Relaxed point defects in CdZn4S5 (R3m)

Each is one defect in a periodic cell, named by the atoms that it adds and removes. Nearby atoms may have rearranged, and its site needn't be the most stable one. Unless it was free, the lattice is the bulk crystal's, which may come from another functional.

One Zn vacancy (Cd7S35Zn27), relaxed in r2SCAN:
69
Lattice="7.7342 6.6981 0 -9.6678 3.349 0 -9.6678 1.1163 15.9408" pbc="T T T"
Cd -9.657 3.345 0.139
Cd -1.928 3.342 0.135
Cd -5.809 3.361 0.068
Cd 1.94 3.352 0.141
Cd -3.864 6.702 0.067
Cd -0.003 6.683 0.07
Cd 3.886 6.702 0.07
S 1.915 3.343 2.599
S -9.667 3.365 2.597
S -5.823 3.352 2.579
S -1.937 3.35 2.597
S -3.868 6.699 2.576
S 0.01 6.68 2.58
S 3.877 6.715 2.581
Zn -3.84 2.276 3.312
Zn -1.939 5.534 3.311
Zn 1.959 5.527 3.308
Zn -5.848 5.618 3.301
Zn -0.063 8.935 3.305
Zn -3.813 8.957 3.308
S -9.675 5.583 5.625
S -7.736 2.233 5.656
S -3.873 2.23 5.661
S -5.804 5.577 5.654
S -1.932 5.586 5.659
S 1.928 5.582 5.658
S -3.875 8.934 5.658
Zn -0.002 4.41 6.366
Zn -11.556 4.493 6.367
Zn -7.784 4.491 6.357
Zn -3.866 4.464 6.388
Zn -5.807 7.812 6.39
Zn -1.938 7.821 6.391
Zn 1.929 7.811 6.391
S -5.802 1.115 8.743
S -11.604 4.464 8.736
S -7.735 4.465 8.73
S -3.866 4.465 8.741
S -9.668 7.815 8.735
S -5.803 7.812 8.741
S -1.936 7.816 8.742
Zn -5.8 3.348 9.479
Zn -9.667 3.353 9.48
Zn -11.595 6.695 9.482
Zn -7.74 6.695 9.482
Zn -3.869 6.699 9.487
Zn -0.002 6.698 9.484
Zn -5.8 10.044 9.483
S -13.531 3.348 11.83
S -9.666 3.349 11.825
S -5.8 3.348 11.827
S -11.596 6.697 11.828
S -7.735 6.697 11.827
S -3.867 6.699 11.83
S -9.666 10.047 11.829
Zn -7.733 2.232 12.586
Zn -13.528 5.579 12.579
Zn -9.664 5.577 12.589
Zn -5.799 5.581 12.58
Zn -11.6 8.933 12.581
Zn -7.733 8.931 12.585
Zn -3.862 8.931 12.59
S -11.578 2.239 14.911
S -7.748 2.248 14.907
S -13.522 5.576 14.905
S -9.667 5.561 14.91
S -5.81 5.578 14.903
S -11.597 8.94 14.903
S -7.732 8.931 14.91
